Crystal record: LaHTe2 (P21/m)

LaHTe2 was built from LaHS2 (P21/m; itself a constructed crystal) by replacing S by Te.

Method
The geometry is from r2SCAN (our DFT code, 500 eV cutoff) under symmetry constraints. Single-point runs followed with the hybrid HSE06 (VASP). Values from PBEsol (our DFT code) follow a separate relaxation.

Computing times, on virtual CPUs of a shared Intel Xeon server
Method | k-points | One run
r2SCAN (our DFT code) | 5×6×4 | 2.8 min on 1 CPU
PBEsol (our DFT code) | 5×6×4 | 2 min on 1 CPU
r2SCAN+D3(BJ) (our DFT code) | 5×6×4 | 84 s on 1 CPU
HSE12s (our DFT code) | 3×3×2 | 2.5 min on 1 CPU
HSE06 (VASP) | 3×3×2 | not given
One run is the wall time to compute the 8-atom cell from scratch, at fixed geometry with those k-points, plus any analysis of its bands, orbitals and charges, which differs between methods.

Spin-orbit coupling is left out of the properties listed below, though the crystal holds Te.

Structure
The crystal is monoclinic (P21/m). Its primitive cell in extended XYZ format, in Å:
8
Lattice="6.338 0 -0.025 0 4.8661 0 -2.7883 0 8.0008" pbc="T T T"
H 0.551 3.65 7.41
H 2.999 1.217 0.566
Te 3.375 3.65 3.317
Te 0.175 1.217 4.659
Te 2.208 3.65 7.505
Te 1.342 1.217 0.471
La 0.182 3.65 2.553
La 3.367 1.217 5.423

La has 7 Te at 3.22 to 3.41 Å.

Stability
At 0 K, r2SCAN finds no imaginary vibration at the zone centre, though PBEsol finds it unstable against strain.

Properties
Property | r2SCAN | HSE06 | PBEsol
Band gap (eV) | 1.62 | 1.98 | 1.05
Formation energy (eV/atom) | −1.081 | n/a | −0.877
Volume per atom (Å³) | 30.80 | n/a | 28.83
Mean static permittivity | 12.1 | n/a | n/a
Harmonic-mean electron mass (m_e) | 0.951 | n/a | 0.765
Long-wavelength refractive index | 2.64 | n/a | n/a

In r2SCAN the valence edge is mainly Te p. Local-orbital BLYP in the program SIESTA disagrees on the harmonic-mean electron mass, giving 1.332 m_e.